Relaxed crystal structures

La2Bi (I4/mmm), relaxed in r2SCAN+rVV10:
{"group": "I4/mmm", "cell": {"a": 4.663, "c": 18.692}, "sites": [["La", "4c", 0, 0.5, 0], ["La", "4e", 0, 0, 0.1814], ["Bi", "4e", 0, 0, 0.3635]]}

LaLuBi (I4/mmm), relaxed in r2SCAN+rVV10:
{"group": "I4/mmm", "cell": {"a": 4.671, "c": 17.162}, "sites": [["Lu", "4c", 0, 0.5, 0], ["La", "4e", 0, 0, 0.1751], ["Bi", "4e", 0, 0, 0.372]]}

Th2Bi (I4/mmm), relaxed in r2SCAN+rVV10:
{"group": "I4/mmm", "cell": {"a": 4.649, "c": 17.546}, "sites": [["Th", "4c", 0, 0.5, 0], ["Th", "4e", 0, 0, 0.1708], ["Bi", "4e", 0, 0, 0.3577]]}

LuThBi (I4/mmm), relaxed in r2SCAN+rVV10:
{"group": "I4/mmm", "cell": {"a": 4.462, "c": 17.772}, "sites": [["Lu", "4c", 0, 0.5, 0], ["Th", "4e", 0, 0, 0.1813], ["Bi", "4e", 0, 0, 0.3723]]}

LaThBi (I4/mmm), relaxed in r2SCAN+rVV10:
{"group": "I4/mmm", "cell": {"a": 4.671, "c": 18.137}, "sites": [["Th", "4c", 0, 0.5, 0], ["La", "4e", 0, 0, 0.1743], ["Bi", "4e", 0, 0, 0.3611]]}

Th3Bi2 (I4/mmm), relaxed in r2SCAN+rVV10:
{"group": "I4/mmm", "cell": {"a": 4.583, "c": 30.862}, "sites": [["Th", "4c", 0, 0.5, 0], ["Th", "4e", 0, 0, 0.0997], ["Bi", "4e", 0, 0, 0.205], ["Th", "4e", 0, 0, 0.3115], ["Bi", "4e", 0, 0, 0.4182]]}

BaRh2Bi2 (I4/mmm), relaxed in r2SCAN+rVV10:
{"group": "I4/mmm", "cell": {"a": 4.569, "c": 12.48}, "sites": [["Ba", "2a", 0, 0, 0], ["Rh", "4d", 0, 0.5, 0.25], ["Bi", "4e", 0, 0, 0.3615]]}

SrRh2Bi2 (I4/mmm), relaxed in r2SCAN+rVV10:
{"group": "I4/mmm", "cell": {"a": 4.557, "c": 11.885}, "sites": [["Sr", "2a", 0, 0, 0], ["Rh", "4d", 0, 0.5, 0.25], ["Bi", "4e", 0, 0, 0.3666]]}

ThPaBi (I4/mmm), relaxed in r2SCAN+rVV10:
{"group": "I4/mmm", "cell": {"a": 4.551, "c": 17.071}, "sites": [["Pa", "4c", 0, 0.5, 0], ["Th", "4e", 0, 0, 0.1645], ["Bi", "4e", 0, 0, 0.3587]]}

LaMgBi (I4/mmm), relaxed in r2SCAN+rVV10:
{"group": "I4/mmm", "cell": {"a": 4.61, "c": 16.532}, "sites": [["Mg", "4c", 0, 0.5, 0], ["La", "4e", 0, 0, 0.1666], ["Bi", "4e", 0, 0, 0.3677]]}

LuThBi (I4/mmm), relaxed in r2SCAN+rVV10:
{"group": "I4/mmm", "cell": {"a": 4.554, "c": 16.895}, "sites": [["Th", "4c", 0, 0.5, 0], ["Lu", "4e", 0, 0, 0.1657], ["Bi", "4e", 0, 0, 0.3473]]}

LuTh5Bi3 (I4/mmm), relaxed in r2SCAN+rVV10:
{"group": "I4/mmm", "cell": {"a": 4.624, "c": 51.942}, "sites": [["Th", "4c", 0, 0.5, 0], ["Th", "8g", 0, 0.5, 0.1695], ["Th", "4e", 0, 0, 0.0581], ["Bi", "4e", 0, 0, 0.1212], ["Bi", "4e", 0, 0, 0.2185], ["Lu", "4e", 0, 0, 0.2776], ["Th", "4e", 0, 0, 0.3884], ["Bi", "4e", 0, 0, 0.4519]]}

Th6Bi2Sb (I4/mmm), relaxed in r2SCAN+rVV10:
{"group": "I4/mmm", "cell": {"a": 4.628, "c": 52.409}, "sites": [["Th", "4c", 0, 0.5, 0], ["Th", "8g", 0, 0.5, 0.168], ["Th", "4e", 0, 0, 0.0576], ["Bi", "4e", 0, 0, 0.1202], ["Sb", "4e", 0, 0, 0.2143], ["Th", "4e", 0, 0, 0.2758], ["Th", "4e", 0, 0, 0.3897], ["Bi", "4e", 0, 0, 0.4523]]}
